Relaxed structures: I41/amd TiO2(112) on I-42m Ag2ZnSnS4(001)

1 cell of TiO2(112) on 1 of Ag2ZnSnS4(001), with [11-1] along [100]; the film is strained by +1.8% and −0.2% in the plane and −1.0% along its normal. The learned potential PET-MAD placed the film on the substrate, for up to three pairs of terminations. DFT then relaxed up to 6 Å on each side of the interface, with the rest of the substrate held and the rest of the film rigid, and the same atoms of each slab alone.

The strained slab of I41/amd TiO2(112) alone (32 O and 16 Ti atoms), relaxed in r2SCAN+rVV10:
48
Lattice="5.4507 0 0 0 5.4507 0 0 0 32" pbc="T T F"
O 1.188 0.598 7.006
O 3.912 4.902 7.003
Ti 5.122 0.492 7.983
Ti 2.397 5.003 7.983
O 3.228 0.743 9
O 0.501 4.745 8.993
O 5.316 2.081 9.2
O 2.592 3.412 9.201
Ti 3.666 2.138 10.24
Ti 0.941 3.355 10.239
O 1.911 2.052 11.198
O 4.639 3.438 11.202
O 3.996 0.738 11.588
O 1.267 4.762 11.579
Ti 2.27 0.696 12.535
Ti 4.997 4.795 12.537
O 0.549 0.697 13.51
O 3.266 4.779 13.494
O 2.579 2.071 13.875
O 5.311 3.436 13.888
Ti 0.856 2.07 14.848
Ti 3.58 3.421 14.845
O 4.576 2.054 15.805
O 1.859 3.422 15.82
O 1.17 0.711 16.199
O 3.889 4.797 16.185
Ti 4.891 0.696 17.156
Ti 2.167 4.795 17.159
O 3.17 0.697 18.131
O 0.435 4.779 18.115
O 5.199 2.071 18.496
O 2.481 3.436 18.509
Ti 3.477 2.07 19.469
Ti 0.75 3.421 19.466
O 1.76 2.031 20.414
O 4.489 3.459 20.421
O 3.841 0.722 20.803
O 1.114 4.777 20.798
Ti 2.096 0.613 21.758
Ti 4.822 4.88 21.758
O 0.433 0.704 22.783
O 3.156 4.791 22.782
O 2.525 2 23.017
O 5.249 3.497 23.021
Ti 0.647 2.292 24.006
Ti 3.373 3.202 24.006
O 4.585 2.158 24.993
O 1.859 3.337 24.993
